Relaxed surfaces of ZrTi3O8 (C2/c)

Miller indices refer to the conventional cell with roughly a = 10.8 Å, b = 10.8 Å, c = 5.6 Å, beta = 118.7°. A slab's termination, or an adsorbate's site, needn't be the most stable one. Unless it was free, the lattice is the bulk crystal's, which may come from another functional.

A (110) slab with H2O added as an adsorbate (2 H, 65 O, 24 Ti and 8 Zr atoms), relaxed in r2SCAN with the first 28 atoms held:
99
Lattice="-3.0364 7.2191 0 -8.2255 -7.2191 0 0 0 28.1536" pbc="T T F"
O -8.284 -1.087 6.29
O -2.653 -1.086 6.29
O -6.816 2.481 6.291
O -1.186 2.481 6.291
O -5.158 -2.241 7.028
O -9.51 1.423 6.975
O -3.879 1.423 6.976
O -2.563 4.978 7.028
Ti -5.304 -4.208 7.139
Ti -2.709 3.012 7.139
Ti -9.709 -0.547 7.208
Ti -4.078 -0.547 7.208
O -5.924 0.168 7.639
O -0.293 0.168 7.639
Ti -8.256 -5.164 7.679
O -7.216 -3.583 7.684
Ti -5.661 2.055 7.679
O -4.622 3.636 7.684
Zr -7.027 -1.555 7.791
Zr -4.433 5.665 7.791
O -7.432 2.678 8.639
O -1.8 2.678 8.639
O -8.874 -0.858 8.758
O -3.242 -0.858 8.758
O -7.887 -5.324 9.794
O -5.293 1.895 9.793
O -6.765 -1.628 9.904
O -4.17 5.591 9.904
Ti -8.47 -1.023 10.747
Zr -7.084 2.578 10.674
Zr -1.476 2.585 10.682
O -9.519 -2.608 10.817
O -3.895 -2.609 10.812
Ti -2.826 -1.02 10.766
O -8.212 0.869 10.816
O -2.58 0.871 10.828
O -5.971 -3.943 11.31
O -10.285 -0.369 11.334
O -3.376 3.281 11.315
Ti -6.943 -5.693 11.359
Ti -5.704 -2.046 11.427
O -4.654 -0.371 11.351
Ti -4.348 1.517 11.414
Ti -3.13 5.183 11.439
O -8.536 -5.069 12.28
O -7.428 -1.405 12.267
O -1.797 -1.408 12.267
O -5.952 2.152 12.279
O -5.336 -2.148 13.363
O -9.493 1.399 13.379
O -3.868 1.422 13.41
O -2.738 5.08 13.359
Ti -8.16 -5.183 14.202
Ti -6.964 -1.48 14.191
Ti -5.468 2.007 14.197
O -7.894 -3.264 14.324
O -6.607 0.359 14.292
O -0.964 0.364 14.347
O -5.292 3.942 14.343
Ti -4.334 5.709 14.277
O -8.689 -0.861 14.83
O -7.399 2.61 14.787
O -1.749 2.611 14.822
Zr -4.156 -2.611 14.943
O -3.052 -0.883 14.86
Ti -8.448 1.064 14.873
Zr -9.797 -2.588 14.953
Ti -2.749 1.003 15.117
O -7.099 -5.547 15.742
O -4.548 1.595 15.786
O -5.983 -1.879 15.877
O -3.384 5.318 15.85
O -8.036 0.919 16.881
O -2.412 0.897 16.938
O -3.897 -2.763 17.01
O -9.49 -2.686 16.991
Zr -6.889 -5.647 17.843
Ti -5.739 -2.003 17.757
Zr -4.181 1.515 17.863
O -4.098 3.577 17.888
Ti -3.049 5.221 17.904
O -6.627 -3.619 18.022
O -11.032 -0.144 17.963
O -5.354 -0.162 18.063
Ti -7.217 0.595 18.426
Ti -5.89 4.143 18.422
Ti -8.62 -3.005 18.513
O -7.434 -1.386 18.558
O -8.722 -4.92 18.653
O -1.789 -1.464 18.672
O -6.114 2.261 18.662
Ti -1.451 0.509 18.99
O -10.136 -2.445 19.324
O -8.652 1.084 19.342
O -4.412 -2.366 19.423
O -3.077 1.071 19.472
H -4.275 -1.561 19.937
O -0.739 0.267 20.636
H -1.177 0.593 21.427

A (110) slab with H2O added as an adsorbate (2 H, 65 O, 24 Ti and 8 Zr atoms), relaxed in r2SCAN with the first 28 atoms held:
99
Lattice="-3.0364 7.2191 0 -8.2255 -7.2191 0 0 0 28.1536" pbc="T T F"
O -8.284 -1.087 6.29
O -2.653 -1.086 6.29
O -6.816 2.481 6.291
O -1.186 2.481 6.291
O -5.158 -2.241 7.028
O -9.51 1.423 6.975
O -3.879 1.423 6.976
O -2.563 4.978 7.028
Ti -5.304 -4.208 7.139
Ti -2.709 3.012 7.139
Ti -9.709 -0.547 7.208
Ti -4.078 -0.547 7.208
O -5.924 0.168 7.639
O -0.293 0.168 7.639
Ti -8.256 -5.164 7.679
O -7.216 -3.583 7.684
Ti -5.661 2.055 7.679
O -4.622 3.636 7.684
Zr -7.027 -1.555 7.791
Zr -4.433 5.665 7.791
O -7.432 2.678 8.639
O -1.8 2.678 8.639
O -8.874 -0.858 8.758
O -3.242 -0.858 8.758
O -7.887 -5.324 9.794
O -5.293 1.895 9.793
O -6.765 -1.628 9.904
O -4.17 5.591 9.904
Zr -7.103 2.589 10.682
Zr -1.475 2.591 10.682
O -9.526 -2.606 10.817
O -3.891 -2.606 10.818
Ti -8.463 -1.03 10.766
Ti -2.816 -1.029 10.766
O -8.214 0.872 10.819
O -2.581 0.872 10.825
O -5.971 -3.941 11.305
O -4.659 -0.367 11.35
O -3.377 3.279 11.319
Ti -6.944 -5.695 11.358
Ti -5.718 -2.029 11.435
O -10.29 -0.369 11.356
Ti -4.354 1.52 11.362
Ti -3.129 5.188 11.462
O -8.532 -5.06 12.28
O -7.431 -1.413 12.264
O -1.788 -1.413 12.266
O -5.939 2.154 12.281
O -5.344 -2.157 13.36
O -9.478 1.42 13.381
O -3.853 1.415 13.393
O -2.73 5.063 13.398
Ti -8.163 -5.182 14.203
Ti -5.556 2.036 14.212
Ti -6.945 -1.519 14.266
O -6.633 0.373 14.285
O -0.995 0.374 14.296
O -5.307 3.946 14.332
Ti -4.315 5.696 14.299
O -7.906 -3.272 14.357
O -8.699 -0.873 14.846
O -3.063 -0.867 14.823
O -7.385 2.613 14.845
Ti -8.454 1.033 14.873
Ti -2.824 1.027 14.889
O -1.754 2.61 14.851
Zr -9.803 -2.589 15.049
Zr -4.172 -2.579 14.957
O -7.126 -5.615 15.728
O -4.523 1.636 15.749
O -5.98 -1.868 15.842
O -3.405 5.33 15.877
O -8.06 0.876 16.893
O -2.432 0.858 16.906
O -3.852 -2.638 17.004
O -9.51 -2.69 17.095
Zr -6.898 -5.648 17.825
O -6.718 -3.614 17.851
Ti -5.687 -2.034 17.891
Zr -4.282 1.574 17.863
O -11.021 -0.171 18.017
O -5.4 -0.139 17.996
O -4.109 3.603 17.98
Ti -3.029 5.156 18.001
Ti -7.238 0.583 18.446
Ti -1.608 0.535 18.46
Ti -6.032 4.236 18.524
O -6.157 2.262 18.638
O -8.739 -4.997 18.668
Ti -8.58 -3.013 18.666
O -7.426 -1.392 18.667
O -1.818 -1.415 18.72
O -4.575 -2.51 19.338
O -10.146 -2.47 19.426
O -8.679 1.148 19.355
O -3.034 1.102 19.371
H -6.564 -3.064 20.531
O -7.487 -3.35 20.605
H -7.45 -4.278 20.863

A (110) slab with NH3 added as an adsorbate (3 H, 1 N, 64 O, 24 Ti and 8 Zr atoms), relaxed in r2SCAN with the first 28 atoms held:
100
Lattice="-3.0364 7.2191 0 -8.2255 -7.2191 0 0 0 28.1536" pbc="T T F"
O -8.284 -1.087 6.29
O -2.653 -1.086 6.29
O -6.816 2.481 6.291
O -1.186 2.481 6.291
O -5.158 -2.241 7.028
O -9.51 1.423 6.975
O -3.879 1.423 6.976
O -2.563 4.978 7.028
Ti -5.304 -4.208 7.139
Ti -2.709 3.012 7.139
Ti -9.709 -0.547 7.208
Ti -4.078 -0.547 7.208
O -5.924 0.168 7.639
O -0.293 0.168 7.639
Ti -8.256 -5.164 7.679
O -7.216 -3.583 7.684
Ti -5.661 2.055 7.679
O -4.622 3.636 7.684
Zr -7.027 -1.555 7.791
Zr -4.433 5.665 7.791
O -7.432 2.678 8.639
O -1.8 2.678 8.639
O -8.874 -0.858 8.758
O -3.242 -0.858 8.758
O -7.887 -5.324 9.794
O -5.293 1.895 9.793
O -6.765 -1.628 9.904
O -4.17 5.591 9.904
Zr -7.105 2.591 10.683
Zr -1.472 2.59 10.683
O -9.521 -2.606 10.821
O -3.893 -2.607 10.818
Ti -8.448 -1.031 10.767
Ti -2.83 -1.03 10.768
O -8.211 0.871 10.825
O -2.582 0.872 10.82
O -5.971 -3.941 11.317
O -3.376 3.278 11.308
Ti -6.948 -5.7 11.36
O -10.29 -0.368 11.351
O -4.659 -0.368 11.354
Ti -4.35 1.524 11.357
Ti -3.127 5.191 11.438
Ti -5.723 -2.032 11.459
O -8.532 -5.067 12.281
O -7.418 -1.413 12.265
O -1.798 -1.412 12.265
O -5.936 2.16 12.282
O -5.323 -2.156 13.392
O -9.479 1.415 13.389
O -3.846 1.416 13.382
O -2.749 5.064 13.366
Ti -8.144 -5.184 14.211
Ti -5.562 2.036 14.206
O -7.895 -3.276 14.335
Ti -6.906 -1.526 14.299
O -6.619 0.374 14.295
O -0.991 0.369 14.294
Ti -4.341 5.696 14.281
O -5.306 3.946 14.356
O -8.692 -0.869 14.818
O -3.062 -0.873 14.846
O -1.749 2.612 14.832
Ti -8.448 1.025 14.88
Ti -2.815 1.032 14.869
O -7.38 2.609 14.851
Zr -9.797 -2.582 14.957
Zr -4.169 -2.589 15.04
O -7.106 -5.582 15.749
O -4.518 1.616 15.737
O -5.996 -1.886 15.87
O -3.382 5.334 15.855
O -8.049 0.84 16.894
O -2.406 0.883 16.885
O -9.47 -2.654 17.003
O -3.87 -2.682 17.082
Zr -4.271 1.556 17.832
Zr -6.845 -5.649 17.859
O -4.086 3.592 17.935
Ti -3.051 5.183 17.923
O -6.669 -3.625 17.982
Ti -5.586 -2.071 18.005
O -5.358 -0.176 18.028
O -10.991 -0.148 18.008
Ti -7.212 0.523 18.439
Ti -1.573 0.578 18.43
Ti -8.586 -2.99 18.511
O -8.719 -4.965 18.634
O -1.768 -1.39 18.65
O -6.128 2.217 18.626
Ti -5.948 4.187 18.644
O -7.42 -1.42 18.711
O -10.14 -2.494 19.347
O -4.492 -2.474 19.424
O -8.624 1.101 19.366
O -3.008 1.118 19.357
H -4.093 3.804 20.701
N -5.101 3.936 20.728
H -5.513 3.144 21.206
H -5.292 4.769 21.271

A (110) slab (64 O, 24 Ti and 8 Zr atoms), relaxed in r2SCAN with the first 28 atoms held:
96
Lattice="-3.0364 7.2191 0 -8.2255 -7.2191 0 0 0 28.1536" pbc="T T F"
O -8.284 -1.087 6.29
O -2.653 -1.086 6.29
O -6.816 2.481 6.291
O -1.186 2.481 6.291
O -5.158 -2.241 7.028
O -9.51 1.423 6.975
O -3.879 1.423 6.976
O -2.563 4.978 7.028
Ti -5.304 -4.208 7.139
Ti -2.709 3.012 7.139
Ti -9.709 -0.547 7.208
Ti -4.078 -0.547 7.208
O -5.924 0.168 7.639
O -0.293 0.168 7.639
Ti -8.256 -5.164 7.679
O -7.216 -3.583 7.684
Ti -5.661 2.055 7.679
O -4.622 3.636 7.684
Zr -7.027 -1.555 7.791
Zr -4.433 5.665 7.791
O -7.432 2.678 8.639
O -1.8 2.678 8.639
O -8.874 -0.858 8.758
O -3.242 -0.858 8.758
O -7.887 -5.324 9.794
O -5.293 1.895 9.793
O -6.765 -1.628 9.904
O -4.17 5.591 9.904
Zr -7.103 2.589 10.685
Zr -1.472 2.589 10.684
O -9.523 -2.607 10.82
O -3.892 -2.607 10.819
Ti -8.456 -1.029 10.77
Ti -2.825 -1.029 10.77
O -8.212 0.872 10.823
O -2.581 0.872 10.823
O -5.971 -3.941 11.313
O -3.376 3.278 11.312
Ti -6.946 -5.696 11.359
Ti -5.724 -2.029 11.442
O -10.289 -0.368 11.352
O -4.658 -0.368 11.351
Ti -4.351 1.523 11.359
Ti -3.129 5.19 11.441
O -8.529 -5.066 12.284
O -7.424 -1.412 12.265
O -1.793 -1.412 12.265
O -5.934 2.153 12.284
O -5.332 -2.154 13.372
O -9.474 1.411 13.391
O -3.842 1.411 13.391
O -2.738 5.065 13.372
Ti -8.137 -5.191 14.214
Ti -5.542 2.028 14.214
O -7.89 -3.278 14.343
Ti -6.915 -1.524 14.297
O -6.608 0.367 14.304
O -0.977 0.367 14.304
O -5.295 3.941 14.344
Ti -4.32 5.695 14.297
O -8.685 -0.873 14.832
O -3.055 -0.873 14.833
O -7.374 2.606 14.836
O -1.743 2.606 14.836
Ti -8.441 1.028 14.885
Ti -2.81 1.028 14.885
Zr -9.794 -2.589 14.971
Zr -4.163 -2.59 14.971
O -7.095 -5.592 15.752
O -4.501 1.627 15.751
O -5.974 -1.897 15.862
O -3.379 5.323 15.862
O -8.023 0.858 16.898
O -2.393 0.857 16.898
O -9.465 -2.678 17.017
O -3.835 -2.679 17.016
Zr -6.833 -5.665 17.864
Zr -4.239 1.554 17.864
O -6.644 -3.637 17.972
Ti -5.606 -2.056 17.977
O -10.973 -0.168 18.017
O -5.342 -0.168 18.016
O -4.05 3.583 17.971
Ti -3.011 5.164 17.976
Ti -7.188 0.547 18.448
Ti -1.557 0.547 18.447
Ti -8.557 -3.012 18.517
Ti -5.963 4.207 18.516
O -8.703 -4.978 18.627
O -6.109 2.241 18.628
O -7.387 -1.423 18.679
O -1.757 -1.423 18.679
O -10.081 -2.481 19.364
O -4.45 -2.481 19.364
O -8.614 1.086 19.366
O -2.983 1.086 19.366
